Relaxed structures: P63/mmc Be(0001) on I-42d CuBS2(101)

12 cells of Be(0001) on 2 of CuBS2(101), with [5-4-10] along [11-1]; the film is strained by +1.2% and −4.8% in the plane and +0.0% along its normal. The learned potential PET-MAD placed the film on the substrate, for up to three pairs of terminations. DFT then relaxed up to 6 Å on each side of the interface, with the rest of the substrate held and the rest of the film rigid, and the same atoms of each slab alone.

The interface (B20Be72Cu20S40), relaxed in r2SCAN+rVV10:
152
Lattice="-2.4872 5.1469 0 -7.4615 -5.1469 0 0 0 44.8" pbc="T T F"
S -6.25 -2 6.714
S -3.763 3.147 6.714
S -6.483 1.064 7.344
S -1.509 1.064 7.344
B -7.193 -0.644 7.531
B -2.219 -0.644 7.531
B -4.998 -2.586 8.019
B -2.511 2.561 8.019
S -8.783 -0.995 8.362
S -3.808 -0.995 8.362
Cu -7.524 -4.419 9.089
Cu -5.037 0.728 9.089
S -5.946 -2.906 9.677
S -3.459 2.241 9.677
Cu -7.454 -1.292 10.171
Cu -2.48 -1.292 10.171
S -6.221 0.425 10.984
S -1.246 0.425 10.984
B -4.977 -3.274 11.303
B -2.49 1.873 11.303
S -8.968 -1.679 11.838
S -3.994 -1.679 11.838
B -4.974 -0.092 12.383
B -2.487 5.055 12.383
S -6.218 -3.779 12.697
S -3.731 1.368 12.697
Cu -7.462 -2.064 13.472
Cu -4.974 3.083 13.472
S -5.955 -0.477 14.016
S -0.981 -0.477 14.016
Cu -7.462 1.11 14.56
Cu -2.487 1.11 14.56
S -8.705 -2.323 15.335
S -3.731 -2.323 15.335
B -4.974 -0.862 15.649
B -2.487 4.284 15.649
S -6.481 -4.422 16.194
S -3.994 0.725 16.194
B -7.462 -2.835 16.738
B -4.974 2.312 16.738
S -6.218 -1.375 17.052
S -3.731 3.772 17.052
Cu -7.462 0.339 17.827
Cu -2.487 0.339 17.827
S -5.955 1.927 18.371
S -0.981 1.927 18.371
Cu -4.974 -1.633 18.915
Cu -2.487 3.514 18.915
S -8.705 0.081 19.69
S -3.731 0.081 19.69
B -7.462 -3.606 20.004
B -4.974 1.541 20.004
S -6.481 -2.018 20.549
S -3.994 3.128 20.549
B -7.462 -0.431 21.093
B -2.487 -0.431 21.093
S -6.218 1.029 21.407
S -1.244 1.029 21.407
Cu -4.974 -2.404 22.182
Cu -2.487 2.743 22.182
S -8.447 -0.802 22.717
S -3.452 -0.81 22.72
Cu -7.515 -4.41 23.299
Cu -5.055 0.697 23.31
S -6.25 -2.677 23.992
S -3.766 2.411 23.98
B -7.491 -1.215 24.349
B -2.472 -1.229 24.346
S -6.493 0.331 25.02
S -1.461 0.321 25.009
B -4.981 -3.139 25.372
B -2.54 1.893 25.383
S -8.86 -1.691 25.663
S -3.779 -1.644 25.682
S -5.949 -3.376 26.996
S -3.615 1.489 26.966
Cu -5.631 0.047 27.211
Cu -2.507 5.083 27.151
Cu -4.723 3.475 27.39
Cu -7.619 -1.898 27.458
Be -3.168 0.23 28.77
Be -4.846 -3.158 28.866
Be -3.379 2.449 28.954
Be -8.977 -1.412 29.142
Be -1.131 -0.572 29.097
Be -7.079 -0.22 29.104
Be -1.251 1.602 29.099
Be -6.775 -4.46 29.167
Be -5.04 -0.968 29.213
Be -5.365 1.122 29.176
Be -3.049 -1.871 29.318
Be -6.927 -2.316 29.365
Be -7.943 0.855 30.843
Be -4.029 1.281 30.837
Be -5.643 -2.129 30.936
Be -1.946 0.43 30.853
Be -2.144 2.565 30.889
Be -7.55 -3.446 30.98
Be -7.761 -1.295 31.017
Be -3.798 -0.855 30.991
Be -5.88 -0.008 30.998
Be -6.071 2.15 30.977
Be -4.24 3.447 30.981
Be -2.38 4.695 30.97
Be -6.724 -4.451 32.72
Be -4.856 -3.16 32.702
Be -9.017 -1.449 32.744
Be -5.066 -1.011 32.744
Be -1.139 -0.575 32.749
Be -7.137 -0.156 32.734
Be -3.189 0.282 32.679
Be -5.263 1.134 32.731
Be -1.337 1.564 32.716
Be -3.414 2.43 32.693
Be -6.935 -2.301 32.75
Be -2.994 -1.865 32.784
Be -7.543 -3.432 34.528
Be -5.678 -2.145 34.528
Be -7.75 -1.287 34.528
Be -3.812 -0.858 34.528
Be -5.885 0 34.528
Be -1.947 0.428 34.528
Be -7.958 0.857 34.528
Be -4.02 1.286 34.528
Be -6.092 2.144 34.528
Be -2.154 2.573 34.528
Be -4.227 3.431 34.528
Be -2.362 4.718 34.528
Be -6.728 -4.441 36.313
Be -4.862 -3.154 36.313
Be -6.935 -2.296 36.313
Be -2.997 -1.867 36.313
Be -9.008 -1.438 36.313
Be -5.07 -1.01 36.313
Be -1.132 -0.581 36.313
Be -7.142 -0.152 36.313
Be -3.204 0.277 36.313
Be -5.277 1.135 36.313
Be -1.339 1.564 36.313
Be -3.412 2.422 36.313
Be -7.536 -3.427 38.145
Be -5.671 -2.14 38.145
Be -7.743 -1.282 38.145
Be -3.805 -0.853 38.145
Be -5.878 0.005 38.145
Be -1.94 0.433 38.145
Be -7.951 0.862 38.145
Be -4.013 1.291 38.145
Be -6.085 2.149 38.145
Be -2.147 2.578 38.145
Be -4.22 3.436 38.145
Be -2.355 4.723 38.145

The strained slab of P63/mmc Be(0001) alone (Be72), relaxed in r2SCAN+rVV10:
72
Lattice="-2.4872 5.1469 0 -7.4615 -5.1469 0 0 0 22.4" pbc="T T F"
Be -6.699 -4.435 6.668
Be -4.834 -3.148 6.667
Be -6.906 -2.291 6.667
Be -2.968 -1.861 6.668
Be -8.979 -1.433 6.667
Be -5.041 -1.004 6.668
Be -1.103 -0.575 6.667
Be -7.114 -0.146 6.668
Be -3.175 0.283 6.667
Be -5.248 1.141 6.667
Be -1.31 1.57 6.668
Be -3.383 2.428 6.667
Be -7.525 -3.437 8.504
Be -5.66 -2.15 8.504
Be -7.732 -1.293 8.504
Be -3.795 -0.864 8.504
Be -5.867 -0.006 8.504
Be -1.929 0.423 8.504
Be -7.94 0.852 8.504
Be -4.002 1.281 8.504
Be -6.074 2.139 8.504
Be -2.136 2.568 8.504
Be -4.209 3.426 8.504
Be -2.344 4.712 8.504
Be -6.707 -4.442 10.293
Be -4.842 -3.156 10.293
Be -6.914 -2.298 10.293
Be -2.976 -1.869 10.293
Be -8.987 -1.44 10.293
Be -5.049 -1.011 10.293
Be -1.111 -0.582 10.293
Be -7.122 -0.153 10.293
Be -3.184 0.276 10.293
Be -5.256 1.133 10.293
Be -1.318 1.562 10.293
Be -3.391 2.42 10.293
Be -7.525 -3.431 12.088
Be -5.66 -2.144 12.088
Be -7.733 -1.287 12.088
Be -3.795 -0.858 12.088
Be -5.867 0 12.088
Be -1.929 0.429 12.088
Be -7.94 0.858 12.088
Be -4.002 1.287 12.088
Be -6.075 2.145 12.088
Be -2.136 2.574 12.088
Be -4.209 3.431 12.088
Be -2.344 4.718 12.088
Be -6.71 -4.441 13.873
Be -4.845 -3.154 13.873
Be -6.917 -2.296 13.873
Be -2.979 -1.867 13.873
Be -8.99 -1.438 13.873
Be -5.052 -1.009 13.873
Be -1.114 -0.58 13.873
Be -7.125 -0.151 13.873
Be -3.187 0.278 13.873
Be -5.259 1.135 13.873
Be -1.321 1.564 13.873
Be -3.394 2.422 13.873
Be -7.518 -3.426 15.705
Be -5.653 -2.14 15.705
Be -7.726 -1.282 15.705
Be -3.788 -0.853 15.705
Be -5.86 0.005 15.705
Be -1.922 0.434 15.705
Be -7.933 0.863 15.705
Be -3.995 1.292 15.705
Be -6.067 2.15 15.705
Be -2.13 2.578 15.705
Be -4.202 3.436 15.705
Be -2.337 4.723 15.705

The interface (B20Be72Cu20S40), relaxed in r2SCAN+rVV10:
152
Lattice="-2.4872 5.1469 0 -7.4615 -5.1469 0 0 0 44.8" pbc="T T F"
S -8.109 -0.059 6.809
S -3.135 -0.059 6.809
Cu -4.887 -1.193 6.96
Cu -2.4 3.954 6.96
Cu -7.221 -3.938 7.781
Cu -4.734 1.209 7.781
S -6.271 -2.009 8.33
S -3.783 3.138 8.33
B -7.507 -0.499 8.576
B -2.533 -0.499 8.576
S -6.479 1.075 9.147
S -1.505 1.075 9.147
B -4.964 -2.486 9.708
B -2.477 2.661 9.708
S -8.715 -1.021 10.018
S -3.74 -1.021 10.018
Cu -7.474 -4.452 10.79
Cu -4.987 0.695 10.79
S -5.947 -2.882 11.334
S -3.46 2.265 11.334
Cu -7.462 -1.294 11.877
Cu -2.487 -1.294 11.877
S -6.218 0.421 12.652
S -1.244 0.421 12.652
B -4.974 -3.266 12.966
B -2.487 1.881 12.966
S -8.968 -1.679 13.511
S -3.994 -1.679 13.511
B -4.974 -0.092 14.055
B -2.487 5.055 14.055
S -6.218 -3.779 14.369
S -3.731 1.368 14.369
Cu -7.462 -2.064 15.144
Cu -4.974 3.083 15.144
S -5.955 -0.477 15.688
S -0.981 -0.477 15.688
Cu -7.462 1.11 16.233
Cu -2.487 1.11 16.233
S -8.705 -2.323 17.007
S -3.731 -2.323 17.007
B -4.974 -0.862 17.321
B -2.487 4.284 17.321
S -6.481 -4.422 17.866
S -3.994 0.725 17.866
B -7.462 -2.835 18.41
B -4.974 2.312 18.41
S -6.218 -1.375 18.724
S -3.731 3.772 18.724
Cu -7.462 0.339 19.499
Cu -2.487 0.339 19.499
S -5.955 1.927 20.043
S -0.981 1.927 20.043
Cu -4.974 -1.633 20.587
Cu -2.487 3.514 20.587
S -8.705 0.081 21.362
S -3.731 0.081 21.362
B -7.462 -3.606 21.676
B -4.974 1.541 21.676
S -6.481 -2.018 22.221
S -3.994 3.128 22.221
B -7.47 -0.432 22.752
B -2.484 -0.427 22.757
S -6.222 1.026 23.078
S -1.247 1.029 23.087
Cu -4.96 -2.404 23.866
Cu -2.52 2.723 23.884
S -8.465 -0.823 24.358
S -3.457 -0.796 24.39
Cu -7.505 -4.397 24.974
Cu -5.015 0.75 24.955
S -6.228 -2.686 25.701
S -3.789 2.449 25.738
B -7.42 -1.2 25.931
B -2.44 -1.169 25.994
S -6.547 0.388 26.553
S -1.495 0.36 26.655
B -5.11 -3.218 27.216
S -8.754 -1.721 27.247
B -2.577 1.994 27.193
S -3.897 -1.545 27.313
Be -0.769 0.014 28.846
Be -6.666 0.39 28.814
Be -6.266 -3.807 28.944
Be -4.654 -0.431 29.047
Be -2.846 0.892 29.033
Be -8.373 -2.957 29.068
Be -2.6 -1.352 29.059
Be -8.617 -0.784 29.056
Be -3.112 2.95 29.058
Be -4.506 -2.68 29.159
Be -6.495 -1.697 29.231
Be -4.878 1.634 29.182
Be -7.563 -4.011 30.801
Be -1.976 -0.146 30.776
Be -7.958 0.305 30.805
Be -2.421 4.124 30.78
Be -5.738 -2.729 30.897
Be -7.805 -1.853 30.856
Be -3.867 -1.455 30.863
Be -5.904 -0.563 30.88
Be -4.047 0.686 30.889
Be -6.133 1.554 30.895
Be -2.209 1.996 30.852
Be -4.289 2.81 30.856
Be -6.324 -3.865 32.639
Be -8.393 -3.003 32.621
Be -4.453 -2.579 32.646
Be -2.583 -1.287 32.626
Be -8.605 -0.85 32.607
Be -4.659 -0.432 32.643
Be -0.719 -0.001 32.589
Be -6.739 0.425 32.624
Be -2.792 0.858 32.623
Be -3.002 2.998 32.628
Be -6.53 -1.717 32.651
Be -4.86 1.711 32.659
Be -7.579 -4.016 34.423
Be -5.713 -2.729 34.423
Be -7.786 -1.872 34.423
Be -3.848 -1.443 34.423
Be -5.921 -0.585 34.423
Be -1.983 -0.156 34.423
Be -7.993 0.273 34.423
Be -4.055 0.702 34.423
Be -6.128 1.56 34.423
Be -2.19 1.989 34.423
Be -4.263 2.846 34.423
Be -2.397 4.133 34.423
Be -6.322 -3.865 36.208
Be -8.394 -3.007 36.208
Be -4.456 -2.578 36.208
Be -6.529 -1.72 36.208
Be -2.591 -1.291 36.208
Be -8.601 -0.862 36.208
Be -4.663 -0.434 36.208
Be -0.725 -0.005 36.208
Be -6.736 0.424 36.208
Be -2.798 0.853 36.208
Be -4.871 1.711 36.208
Be -3.005 2.998 36.208
Be -7.586 -4.021 38.04
Be -5.72 -2.734 38.04
Be -7.793 -1.877 38.04
Be -3.855 -1.448 38.04
Be -5.928 -0.59 38.04
Be -1.99 -0.161 38.04
Be -8 0.268 38.04
Be -4.062 0.697 38.04
Be -6.135 1.555 38.04
Be -2.197 1.984 38.04
Be -4.27 2.841 38.04
Be -2.404 4.128 38.04
